Relaxed surfaces of Sc5GeS5 (C2/m)

Miller indices refer to the conventional cell with roughly a = 11.8 Å, b = 5.3 Å, c = 7.4 Å, beta = 108.3°. A slab's termination, or an adsorbate's site, needn't be the most stable one. Unless it was free, the lattice is the bulk crystal's, which may come from another functional.

A (20-1) slab (2 Ge, 10 S and 10 Sc atoms), relaxed in r2SCAN with the first 11 atoms held:
22
Lattice="5.2563 0 0 2.6282 7.8955 0 0 0 22.8435" pbc="T T F"
S 2.628 0.01 10.061
Sc 5.256 0.01 10.133
Sc 2.628 2.607 10.059
S 5.256 2.608 10.132
Ge 2.628 5.257 10.096
Sc 5.256 5.257 10.096
Sc 5.256 2.545 12.731
S 2.628 2.688 12.71
S 5.256 5.187 12.743
Sc 2.628 5.329 12.722
S 2.628 7.885 12.726
S 5.256 5.436 7.402
S 2.628 2.593 7.506
Sc 2.628 5.156 7.542
S 2.628 7.762 7.468
Sc 2.628 0.113 7.577
Sc 2.628 2.539 15.232
Sc 5.256 5.276 15.21
Sc 2.628 7.88 15.2
S 2.628 5.26 15.383
Ge 5.256 2.619 15.545
S 5.256 7.829 15.648

A (001) slab (4 Ge, 20 S and 20 Sc atoms), relaxed in r2SCAN:
44
Lattice="6.4453 0 0 -2.1586 9.5989 0 0 0 29.0145" pbc="T T F"
S 2.039 1.962 7.473
S 5.306 0.41 8.598
Sc 0.129 2.806 8.593
S 0.997 5.398 8.585
Sc 1.965 7.764 8.834
Sc 3.178 1.501 9.544
S 4.37 3.855 9.788
S -0.05 8.614 9.883
Sc -0.963 6.16 9.987
Sc 6.393 0.02 10.983
Ge 1.087 2.394 10.969
Sc 2.182 4.786 10.964
Ge 3.248 7.182 10.96
S 4.224 0.992 12.069
Sc 5.401 3.309 12.219
S 0.01 5.749 12.227
Sc 1.131 8.163 12.266
S 3.257 4.3 13.307
S -1.043 9.101 13.321
Sc 2.137 1.921 13.365
Sc 4.275 6.728 13.403
S -0.014 2.858 14.496
S 2.159 7.697 14.518
Sc 4.316 3.827 15.611
Sc 0.009 8.634 15.649
S 3.188 1.454 15.693
S -1.112 6.256 15.708
Sc 1.015 2.392 16.748
S 2.136 4.806 16.787
Sc 3.19 7.246 16.796
S -2.079 9.563 16.945
Sc 4.356 0.937 18.032
Ge 1.058 8.161 18.045
Ge 5.343 3.373 18.055
Sc -0.036 5.769 18.05
Sc 3.109 4.395 19.027
S 2.195 1.942 19.131
S 4.22 6.7 19.227
Sc -1.032 9.054 19.471
Sc 0.18 2.791 20.181
S 5.443 0.547 20.417
S 1.149 5.157 20.429
Sc 2.016 7.749 20.421
S 0.107 8.593 21.542

A (130) slab (6 Ge, 30 S and 30 Sc atoms), relaxed in r2SCAN with the first 25 atoms held:
66
Lattice="7.4366 0 0 -1.8697 16.9595 0 0 0 24.9914" pbc="T T F"
Sc 1.856 5.925 10.618
S 0.033 4.028 10.915
S 3.703 4.049 10.912
Sc 1.909 2.19 11.203
Sc 5.538 2.233 11.197
Ge 0 0.407 11.483
S 3.718 0.407 11.483
Sc 0.029 15.541 11.769
Sc 3.658 15.584 11.763
S 1.864 13.725 12.054
S 5.534 13.746 12.051
Sc 3.711 11.849 12.349
S 1.889 9.953 12.646
S 5.559 9.974 12.643
Sc 3.765 8.115 12.934
Sc -0.043 8.158 12.928
Ge 1.856 6.332 13.214
S 5.574 6.332 13.214
Sc -0.053 4.549 13.494
Sc 3.754 4.506 13.5
S 1.823 2.711 13.782
S 5.589 2.69 13.785
Sc 0 0.815 14.08
S -0.022 15.898 14.374
S 3.744 15.877 14.377
S 1.849 8.899 7.453
S 5.579 8.932 7.482
S 5.555 5.362 7.764
Ge 1.869 5.398 7.891
Sc -0.03 7.296 7.886
Sc 3.74 7.311 7.886
Sc 3.73 3.638 8.436
Sc -0.035 3.697 8.437
S 5.628 1.849 8.57
S 1.787 1.862 8.583
Sc 0.005 0.018 8.972
S -0.056 15.082 9.141
S 3.78 15.078 9.172
S 0.002 11.508 9.574
Ge 3.71 11.5 9.596
Sc 5.602 13.316 9.605
Sc 1.841 13.37 9.588
Sc 1.819 9.696 9.831
Sc 5.595 9.677 9.88
S 0.024 7.828 10.361
S 3.668 7.834 10.361
Sc 5.622 14.031 14.698
Sc 1.8 14.07 14.695
Sc 5.611 10.317 15.103
Sc 1.794 10.367 15.063
S -0.019 12.202 15.134
Ge 3.714 12.205 15.079
S 0.037 8.616 15.567
S 3.637 8.635 15.566
Sc 1.869 6.706 15.727
S 0.064 4.883 16.13
S 3.672 4.885 16.147
Sc 1.879 3.061 16.234
Sc 5.574 3.123 16.245
Sc 0.006 16.471 16.796
Sc 3.658 16.529 16.772
Ge -0.006 1.343 16.89
S 3.716 1.357 16.909
S 1.852 14.726 17.34
S 5.553 14.738 17.319
Sc 3.716 13.224 17.414

A (40-3) slab (10 Ge, 50 S and 50 Sc atoms), relaxed in r2SCAN:
110
Lattice="10.5126 0 0 2.6282 19.1658 0 0 0 25.7351" pbc="T T F"
S 7.889 1.998 7.436
S 5.256 12.711 7.794
S 10.515 12.7 7.792
Sc 2.63 12.798 8.025
Sc 7.885 12.803 8.029
S 5.178 4.596 8.069
S 10.59 4.587 8.091
Sc 7.892 4.269 8.159
Sc 2.626 4.66 8.309
Ge 2.632 15.303 8.367
Ge 7.884 15.308 8.355
Sc 5.261 15.238 8.702
Sc 10.511 15.229 8.697
S 7.885 6.811 8.85
S 2.627 6.987 8.942
S 5.256 17.82 9.036
Sc 5.302 6.968 9.065
Sc 10.467 6.964 9.071
S 10.517 17.759 9.067
Sc 2.615 17.698 9.458
Sc 7.901 17.7 9.458
S 10.491 9.347 9.64
S 5.277 9.351 9.637
Sc 7.888 1.084 9.655
S 5.225 1.037 9.972
S 10.55 1.033 9.981
Sc 2.633 0.902 10.195
Sc 5.259 11.792 10.258
Sc 10.511 11.79 10.257
S 2.629 11.986 10.344
S 7.885 11.989 10.348
Ge 2.626 3.562 10.62
Sc 5.248 3.6 10.6
Ge 7.885 3.599 10.665
Sc 10.518 3.598 10.652
S 5.256 14.381 11.073
S 10.514 14.372 11.071
Sc 2.63 14.555 11.058
Sc 7.884 14.561 11.06
Sc 7.883 6.149 11.421
S 5.262 6.16 11.412
S 10.507 6.161 11.423
Sc 2.629 6.151 11.478
S 2.633 16.991 11.825
S 7.879 16.993 11.822
Sc 5.257 8.682 12.099
Sc 10.512 8.683 12.102
S 2.629 8.64 12.217
S 7.884 8.634 12.226
Sc 5.294 0.284 12.517
Sc 10.474 0.316 12.539
S 7.886 0.414 12.522
S 2.63 0.381 12.613
Sc 2.628 11.191 12.87
Ge 5.256 11.203 12.868
Sc 7.884 11.216 12.865
Ge 10.513 11.203 12.868
S 5.255 2.86 13.123
S 10.511 2.827 13.213
Sc 7.923 2.924 13.196
Sc 2.591 2.956 13.218
S 2.629 13.773 13.509
S 7.884 13.766 13.518
Sc 5.256 13.725 13.637
Sc 10.514 13.724 13.633
S 2.633 5.414 13.913
S 7.88 5.416 13.91
S 5.25 16.246 14.323
S 10.518 16.245 14.313
Sc 2.629 16.257 14.314
Sc 7.883 16.256 14.257
Sc 2.629 7.846 14.675
Sc 7.883 7.852 14.677
S 5.257 8.026 14.662
S 10.511 8.034 14.664
Ge 2.628 18.807 15.07
Sc 5.264 18.807 15.135
Ge 7.887 18.844 15.115
Sc 10.507 18.808 15.083
S 2.628 10.418 15.387
S 7.883 10.42 15.391
Sc 5.252 2.339 15.54
Sc 5.253 10.614 15.477
Sc 10.514 10.617 15.478
S 2.659 2.204 15.763
S 7.847 2.208 15.754
Sc 10.509 2.157 16.08
S 5.236 13.055 16.098
S 10.534 13.059 16.095
Sc 2.611 4.706 16.277
Sc 7.898 4.708 16.277
S 5.257 4.586 16.699
S 10.509 4.647 16.668
Sc 5.211 15.438 16.67
Sc 10.558 15.442 16.664
S 7.886 15.419 16.793
S 2.627 15.596 16.885
Sc 5.252 7.168 17.033
Sc 10.514 7.178 17.038
Ge 2.629 7.099 17.38
Ge 7.881 7.103 17.368
Sc 7.887 17.746 17.426
S 10.435 17.82 17.644
Sc 2.621 18.138 17.576
Sc 2.628 9.604 17.706
Sc 7.883 9.608 17.71
S 5.334 17.81 17.666
S 5.257 9.696 17.941
S 10.51 9.706 17.943
S 10.508 1.243 18.299

A (110) slab (6 Ge, 30 S and 30 Sc atoms), relaxed in r2SCAN:
66
Lattice="7.4366 0 0 3.7113 12.3447 0 0 0 29.168" pbc="T T F"
Sc 3.709 11.895 7.719
S 5.575 10.488 8.233
S 3.733 4.336 8.329
S 7.433 4.271 8.347
S 9.314 10.477 8.261
Sc 1.924 2.929 9.212
Sc 5.522 2.907 9.213
Sc 7.416 8.97 9.229
Sc 3.774 8.94 9.294
S 3.715 1.068 9.709
Ge 7.454 1.087 9.705
Ge 9.303 7.239 9.674
S 5.59 7.253 9.714
Sc 7.411 5.626 10.508
Sc 3.749 5.626 10.558
Sc 5.63 11.798 10.634
Sc 9.241 11.834 10.603
S 7.451 10.128 11.428
S 1.829 3.971 11.461
S 5.602 3.961 11.46
S 3.68 10.146 11.46
Sc 7.447 2.203 12.229
Sc 9.287 8.358 12.207
S 1.855 0.524 12.992
S 5.613 0.505 12.999
S 3.707 6.678 12.999
S 7.466 6.658 12.998
Sc 1.91 5.003 13.849
Sc 5.539 5.036 13.822
Sc 7.392 11.218 13.819
Sc 3.768 11.176 13.851
S 3.719 3.355 14.588
Ge 7.438 3.363 14.6
S 5.574 9.531 14.58
Ge 9.291 9.524 14.568
Sc 1.901 1.669 15.349
Sc 5.524 1.71 15.317
Sc 3.753 7.85 15.346
Sc 7.383 7.884 15.319
S 3.726 0.018 16.176
S 7.404 0.037 16.169
S 5.585 6.209 16.169
S 9.263 6.228 16.17
Sc 9.282 10.683 16.939
Sc 7.442 4.529 16.961
S 5.612 2.74 17.708
S 1.841 2.758 17.74
S 3.69 8.926 17.708
S 7.463 8.915 17.707
Sc 3.662 1.088 18.534
Sc 7.488 1.052 18.565
Sc 5.543 7.261 18.61
Sc 9.317 7.26 18.66
S 3.702 5.634 19.454
Ge 7.425 5.648 19.494
S 5.577 11.819 19.459
Ge 9.274 11.8 19.463
Sc 1.877 3.916 19.939
Sc 5.518 3.947 19.874
Sc 3.77 9.979 19.955
Sc 7.368 9.958 19.956
S 5.559 8.55 20.839
S 9.295 8.616 20.821
S 3.717 2.399 20.935
S 7.415 2.409 20.907
Sc 5.583 0.991 21.449
